Relaxed crystal structures

Sr8Zn15SiP16 (P3m1), relaxed in LAK:
{"group": "P3m1", "cell": {"a": 8.308, "c": 14.185}, "sites": [["Sr", "1a", 0, 0, 0], ["Sr", "3d", 0.4994, 0.5006, -0.0024], ["Sr", "1a", 0, 0, 0.5], ["Sr", "3d", 0.5005, 0.4995, 0.4963], ["Si", "1c", "2/3", "1/3", 0.1847], ["Zn", "3d", 0.1675, 0.8325, 0.184], ["P", "1c", "2/3", "1/3", 0.3483], ["P", "3d", 0.1668, 0.8332, 0.361], ["Zn", "1b", "1/3", "2/3", 0.3115], ["Zn", "3d", 0.8383, 0.1617, 0.3156], ["P", "1b", "1/3", "2/3", 0.1355], ["P", "3d", 0.8287, 0.1713, 0.1403], ["Zn", "1c", "2/3", "1/3", 0.6838], ["Zn", "3d", 0.1669, 0.8331, 0.6835], ["P", "1c", "2/3", "1/3", 0.8615], ["P", "3d", 0.1663, 0.8337, 0.8613], ["Zn", "1b", "1/3", "2/3", 0.8124], ["Zn", "3d", 0.8333, 0.1667, 0.8128], ["P", "1b", "1/3", "2/3", 0.635], ["P", "3d", 0.833, 0.167, 0.635]]}

Sr18Zn35Si3P34 (P3m1), relaxed in LAK:
{"group": "P3m1", "cell": {"a": 12.416, "c": 14.362}, "sites": [["Sr", "3d", 0.2223, 0.7777, 0], ["Sr", "3d", 0.5562, 0.4438, -0.0016], ["Sr", "3d", 0.8873, 0.1127, -0.0045], ["Sr", "3d", 0.2228, 0.7772, 0.5], ["Sr", "3d", 0.5553, 0.4447, 0.5004], ["Sr", "3d", 0.8874, 0.1126, 0.4987], ["Si", "1a", 0, 0, 0.1877], ["Zn", "1b", "1/3", "2/3", 0.1899], ["Zn", "1c", "2/3", "1/3", 0.19], ["Zn", "6e", 0.3424, 0.0086, 0.1896], ["P", "1a", 0, 0, 0.3472], ["Si", "1b", "1/3", "2/3", 0.3645], ["Si", "1c", "2/3", "1/3", 0.3647], ["P", "6e", 0.3331, 0.0005, 0.3617], ["Zn", "3d", 0.1169, 0.8831, 0.317], ["Zn", "3d", 0.4422, 0.5578, 0.3178], ["Zn", "3d", 0.7758, 0.2242, 0.3187], ["P", "3d", 0.1031, 0.8969, 0.1406], ["P", "3d", 0.4453, 0.5547, 0.135], ["P", "3d", 0.7776, 0.2224, 0.1333], ["Zn", "1a", 0, 0, 0.6836], ["Zn", "1b", "1/3", "2/3", 0.6858], ["Zn", "1c", "2/3", "1/3", 0.6837], ["Zn", "6e", 0.3333, -0.0009, 0.6856], ["P", "1a", 0, 0, 0.8609], ["P", "1b", "1/3", "2/3", 0.8639], ["P", "1c", "2/3", "1/3", 0.8601], ["P", "6e", 0.3325, -0.001, 0.8616], ["Zn", "3d", 0.1108, 0.8892, 0.8115], ["Zn", "3d", 0.4441, 0.5559, 0.8134], ["Zn", "3d", 0.778, 0.222, 0.8132], ["P", "3d", 0.1107, 0.8893, 0.6351], ["P", "3d", 0.4443, 0.5557, 0.6388], ["P", "3d", 0.7783, 0.2217, 0.6379]]}

Sr18Zn34Al3P35 (P3m1), relaxed in LAK:
{"group": "P3m1", "cell": {"a": 12.427, "c": 14.371}, "sites": [["Sr", "3d", 0.2214, 0.7786, -0.0039], ["Sr", "3d", 0.5543, 0.4457, -0.002], ["Sr", "3d", 0.8897, 0.1103, 0.0002], ["Sr", "3d", 0.2204, 0.7796, 0.4996], ["Sr", "3d", 0.5553, 0.4447, 0.5003], ["Sr", "3d", 0.8881, 0.1119, 0.5019], ["Zn", "1a", 0, 0, 0.194], ["Al", "1b", "1/3", "2/3", 0.1898], ["Al", "1c", "2/3", "1/3", 0.19], ["Zn", "6e", 0.3275, -0.0065, 0.1884], ["Al", "1a", 0, 0, 0.3702], ["P", "1b", "1/3", "2/3", 0.3567], ["P", "1c", "2/3", "1/3", 0.3573], ["P", "6e", 0.336, 0.0003, 0.3617], ["Zn", "3d", 0.1087, 0.8913, 0.3208], ["Zn", "3d", 0.4482, 0.5518, 0.3169], ["Zn", "3d", 0.7801, 0.2199, 0.3167], ["P", "3d", 0.112, 0.888, 0.1324], ["P", "3d", 0.4408, 0.5592, 0.1379], ["P", "3d", 0.7748, 0.2252, 0.1393], ["Zn", "1a", 0, 0, 0.6839], ["Zn", "1b", "1/3", "2/3", 0.6847], ["Zn", "1c", "2/3", "1/3", 0.6869], ["Zn", "6e", 0.3334, -0.0009, 0.6861], ["P", "1a", 0, 0, 0.8624], ["P", "1b", "1/3", "2/3", 0.8604], ["P", "1c", "2/3", "1/3", 0.8643], ["P", "6e", 0.3342, 0.0006, 0.8622], ["Zn", "3d", 0.1108, 0.8892, 0.8142], ["Zn", "3d", 0.4443, 0.5557, 0.8132], ["Zn", "3d", 0.7776, 0.2224, 0.8138], ["P", "3d", 0.1117, 0.8883, 0.6402], ["P", "3d", 0.4442, 0.5558, 0.6361], ["P", "3d", 0.7772, 0.2228, 0.6383]]}

Sr21Zn41Si3P40 (P3), relaxed in LAK:
{"group": "P3", "cell": {"a": 10.944, "c": 21.555}, "sites": [["Sr", "1c", "2/3", "1/3", -0.003], ["Sr", "3d", 0.8072, 0.758, -0.0042], ["Sr", "3d", 0.5236, 0.9029, -0.0031], ["Sr", "1c", "2/3", "1/3", 0.3374], ["Sr", "3d", 0.8065, 0.7595, 0.3371], ["Sr", "3d", 0.5236, 0.9051, 0.3376], ["Sr", "1c", "2/3", "1/3", 0.6663], ["Sr", "3d", 0.8099, 0.7622, 0.6669], ["Sr", "3d", 0.5234, 0.9042, 0.666], ["Si", "1a", 0, 0, 0.1267], ["Zn", "3d", 0.1377, 0.4312, 0.1269], ["Zn", "3d", 0.7209, 0.1508, 0.1264], ["P", "1a", 0, 0, 0.2331], ["P", "3d", 0.1426, 0.4294, 0.2422], ["P", "3d", 0.7142, 0.144, 0.2425], ["Zn", "1b", "1/3", "2/3", 0.2119], ["Zn", "3d", 0.199, 0.2492, 0.2139], ["Zn", "3d", 0.4768, 0.095, 0.211], ["P", "1b", "1/3", "2/3", 0.0927], ["P", "3d", 0.1768, 0.2205, 0.0952], ["P", "3d", 0.4812, 0.0939, 0.0918], ["Zn", "1a", 0, 0, 0.458], ["Zn", "3d", 0.1458, 0.4325, 0.4574], ["Zn", "3d", 0.7131, 0.1424, 0.4582], ["P", "1a", 0, 0, 0.575], ["P", "3d", 0.1412, 0.4265, 0.5756], ["P", "3d", 0.7138, 0.1421, 0.5745], ["Zn", "1b", "1/3", "2/3", 0.5412], ["Zn", "3d", 0.1886, 0.2385, 0.5429], ["Zn", "3d", 0.4744, 0.0947, 0.5431], ["Si", "1b", "1/3", "2/3", 0.4243], ["P", "3d", 0.1899, 0.2353, 0.4246], ["P", "3d", 0.4761, 0.0973, 0.4254], ["Zn", "1a", 0, 0, 0.7903], ["Zn", "3d", 0.1455, 0.4323, 0.7866], ["Zn", "3d", 0.7126, 0.1419, 0.7892], ["P", "1a", 0, 0, 0.9094], ["P", "3d", 0.142, 0.4286, 0.9102], ["P", "3d", 0.7129, 0.1417, 0.9084], ["Zn", "1b", "1/3", "2/3", 0.8717], ["Zn", "3d", 0.1897, 0.2402, 0.8748], ["Zn", "3d", 0.4739, 0.0939, 0.874], ["Si", "1b", "1/3", "2/3", 0.7568], ["P", "3d", 0.19, 0.2364, 0.7593], ["P", "3d", 0.4759, 0.0974, 0.7587]]}

Sr21Zn41Si3P40 (P1), relaxed in LAK:
{"group": "P1", "cell": {"a": 10.938, "b": 10.93, "c": 21.52, "alpha": 89.96, "beta": 90.01, "gamma": 120}, "sites": [["Sr", "1a", 0.6667, 0.3333, 0], ["Sr", "1a", 0.8076, 0.7588, -0.0024], ["Sr", "1a", 0.2416, 0.0478, -0.0022], ["Sr", "1a", 0.9525, 0.1928, -0.0023], ["Sr", "1a", 0.526, 0.904, -0.0005], ["Sr", "1a", 0.0964, 0.6207, -0.0005], ["Sr", "1a", 0.3787, 0.4738, -0.0003], ["Sr", "1a", 0.6692, 0.3344, 0.3338], ["Sr", "1a", 0.8097, 0.7605, 0.3328], ["Sr", "1a", 0.2417, 0.0503, 0.3323], ["Sr", "1a", 0.9553, 0.193, 0.3323], ["Sr", "1a", 0.5252, 0.9052, 0.3339], ["Sr", "1a", 0.0978, 0.6203, 0.3343], ["Sr", "1a", 0.3821, 0.4763, 0.3337], ["Sr", "1a", 0.6679, 0.3335, 0.666], ["Sr", "1a", 0.8112, 0.7623, 0.6662], ["Sr", "1a", 0.2392, 0.048, 0.6661], ["Sr", "1a", 0.9536, 0.1905, 0.6662], ["Sr", "1a", 0.5252, 0.905, 0.666], ["Sr", "1a", 0.0967, 0.6192, 0.6661], ["Sr", "1a", 0.3824, 0.4764, 0.6662], ["Si", "1a", 0.0008, -0.0008, 0.1245], ["Zn", "1a", 0.1404, 0.4224, 0.1242], ["Zn", "1a", 0.5722, 0.7127, 0.1255], ["Zn", "1a", 0.2909, 0.8614, 0.1261], ["Zn", "1a", 0.721, 0.1473, 0.1257], ["Zn", "1a", 0.8528, 0.5721, 0.1254], ["Zn", "1a", 0.4227, 0.2784, 0.1241], ["Si", "1a", 0.002, 0.0011, 0.2342], ["P", "1a", 0.1455, 0.434, 0.2432], ["P", "1a", 0.57, 0.7122, 0.2417], ["P", "1a", 0.2908, 0.859, 0.2417], ["P", "1a", 0.7148, 0.1445, 0.2416], ["P", "1a", 0.859, 0.5699, 0.2418], ["P", "1a", 0.4348, 0.2898, 0.243], ["Zn", "1a", 0.3338, 0.6665, 0.2097], ["Zn", "1a", 0.1975, 0.2466, 0.2117], ["Zn", "1a", 0.7584, 0.951, 0.2152], ["Zn", "1a", 0.0514, 0.807, 0.2154], ["Zn", "1a", 0.4799, 0.1001, 0.2096], ["Zn", "1a", 0.9092, 0.3835, 0.2096], ["Zn", "1a", 0.6202, 0.5227, 0.209], ["P", "1a", 0.3334, 0.6678, 0.0918], ["Si", "1a", 0.1828, 0.2272, 0.0914], ["P", "1a", 0.7745, 0.9531, 0.0922], ["P", "1a", 0.0441, 0.8176, 0.0923], ["P", "1a", 0.4821, 0.0938, 0.0915], ["P", "1a", 0.906, 0.3862, 0.0915], ["P", "1a", 0.616, 0.522, 0.0914], ["Zn", "1a", 0.0015, 0.0003, 0.4567], ["Zn", "1a", 0.1446, 0.4287, 0.4573], ["Zn", "1a", 0.5736, 0.715, 0.4573], ["Zn", "1a", 0.2877, 0.8581, 0.4573], ["Zn", "1a", 0.7164, 0.1433, 0.4571], ["Zn", "1a", 0.8593, 0.5721, 0.4572], ["Zn", "1a", 0.4302, 0.2863, 0.4572], ["P", "1a", 0.0013, 0.0003, 0.5746], ["P", "1a", 0.1444, 0.4287, 0.5747], ["P", "1a", 0.5732, 0.7149, 0.5747], ["P", "1a", 0.2869, 0.8575, 0.5747], ["P", "1a", 0.7157, 0.1432, 0.5746], ["P", "1a", 0.8588, 0.5718, 0.5747], ["P", "1a", 0.4301, 0.2861, 0.5747], ["Zn", "1a", 0.3348, 0.667, 0.5425], ["Zn", "1a", 0.192, 0.2381, 0.5421], ["Zn", "1a", 0.7636, 0.9532, 0.542], ["Zn", "1a", 0.0489, 0.81, 0.5421], ["Zn", "1a", 0.4774, 0.0957, 0.5422], ["Zn", "1a", 0.9064, 0.3813, 0.5422], ["Zn", "1a", 0.6211, 0.5246, 0.5423], ["P", "1a", 0.3354, 0.6674, 0.4253], ["P", "1a", 0.1919, 0.2383, 0.4247], ["P", "1a", 0.7641, 0.9531, 0.4244], ["P", "1a", 0.0495, 0.8107, 0.4246], ["P", "1a", 0.4781, 0.0959, 0.4249], ["P", "1a", 0.9069, 0.3816, 0.425], ["P", "1a", 0.6209, 0.5244, 0.4251], ["Zn", "1a", 0.0012, 0.0003, 0.7901], ["Zn", "1a", 0.1435, 0.4294, 0.7899], ["Zn", "1a", 0.5724, 0.7133, 0.79], ["Zn", "1a", 0.2881, 0.8579, 0.79], ["Zn", "1a", 0.7144, 0.1423, 0.79], ["Zn", "1a", 0.8592, 0.5714, 0.7899], ["Zn", "1a", 0.4296, 0.2859, 0.7902], ["P", "1a", 0.0002, -0.0005, 0.9074], ["P", "1a", 0.1433, 0.4298, 0.9072], ["P", "1a", 0.5713, 0.7133, 0.9077], ["P", "1a", 0.2873, 0.857, 0.9077], ["P", "1a", 0.714, 0.1426, 0.9076], ["P", "1a", 0.8579, 0.5709, 0.9078], ["P", "1a", 0.4296, 0.2862, 0.9072], ["Zn", "1a", 0.3343, 0.6669, 0.8752], ["Zn", "1a", 0.1906, 0.2384, 0.8754], ["Zn", "1a", 0.7621, 0.952, 0.8752], ["Zn", "1a", 0.0484, 0.8094, 0.8753], ["Zn", "1a", 0.4768, 0.0959, 0.8753], ["Zn", "1a", 0.9051, 0.3807, 0.8752], ["Zn", "1a", 0.6197, 0.5234, 0.8752], ["P", "1a", 0.3348, 0.667, 0.7576], ["P", "1a", 0.1916, 0.2386, 0.7578], ["P", "1a", 0.7627, 0.9522, 0.7578], ["P", "1a", 0.0493, 0.8097, 0.7579], ["P", "1a", 0.4773, 0.0955, 0.7576], ["P", "1a", 0.9055, 0.3807, 0.7577], ["P", "1a", 0.6208, 0.5239, 0.7578]]}
